RbAgBr2 (P-3m1)

The formula and the starting structure were drawn at random, so another structure may well be more stable.

Method
The geometry is from PBE (GPAW, 500 eV cutoff) under symmetry constraints. Single-point runs followed with the hybrid HSE03 (VASP) and rSCAN (VASP). Values from the machine-learned potential SevenNet-l3i5 follow a separate relaxation.

Computing times, on virtual CPUs of a shared server
Method | k-points | One run
PBE (GPAW) | 8×8×4 | 70 s on 2 CPUs
rSCAN (VASP) | 8×8×4 | not given
HSE03 (VASP) | 4×4×2 | not given
SevenNet-l3i5 | n/a | under 1 s on 1 CPU
One run is the wall time to compute the 4-atom cell from scratch, at fixed geometry with those k-points, plus any analysis of its bands, orbitals and charges, which differs between methods.

A machine-learned potential finds that this structure, once disturbed, distorts and gains at least 54 meV per atom. The formation energy's elemental references include the Br2 molecule.

Properties
Property | Method and value
Band gap (eV) | PBE gives 2.17, HSE03 gives 3.29, rSCAN gives 2.69
Formation energy (eV/atom) | PBE gives −1.058, SevenNet-l3i5 gives −1.073
Volume per atom (Å³) | PBE gives 32.49, SevenNet-l3i5 gives 32.81
Harmonic-mean electron mass (m_e) | PBE gives 0.306
Harmonic-mean hole mass (m_e) | PBE gives 1.24
Highest TO phonon at Γ (cm⁻¹) | SevenNet-l3i5 gives 112

In PBE the gap is indirect; the valence edge is mainly Ag d and Br p; the conduction edge is mainly Ag s and Br s.

Stability
At 0 K, local-orbital PBE+D3(BJ) in the program CP2K finds no imaginary vibration at the zone centre, though SevenNet-l3i5 finds it unstable against strain.

Structure
The crystal is trigonal (P-3m1). Its primitive cell in extended XYZ format, in Å:
4
Lattice="4.4304 0 0 -2.2152 3.8368 0 0 0 7.6458" pbc="T T T"
Br 0 2.558 5.359
Br 2.215 1.279 2.287
Rb 0 0 0
Ag 0 0 3.823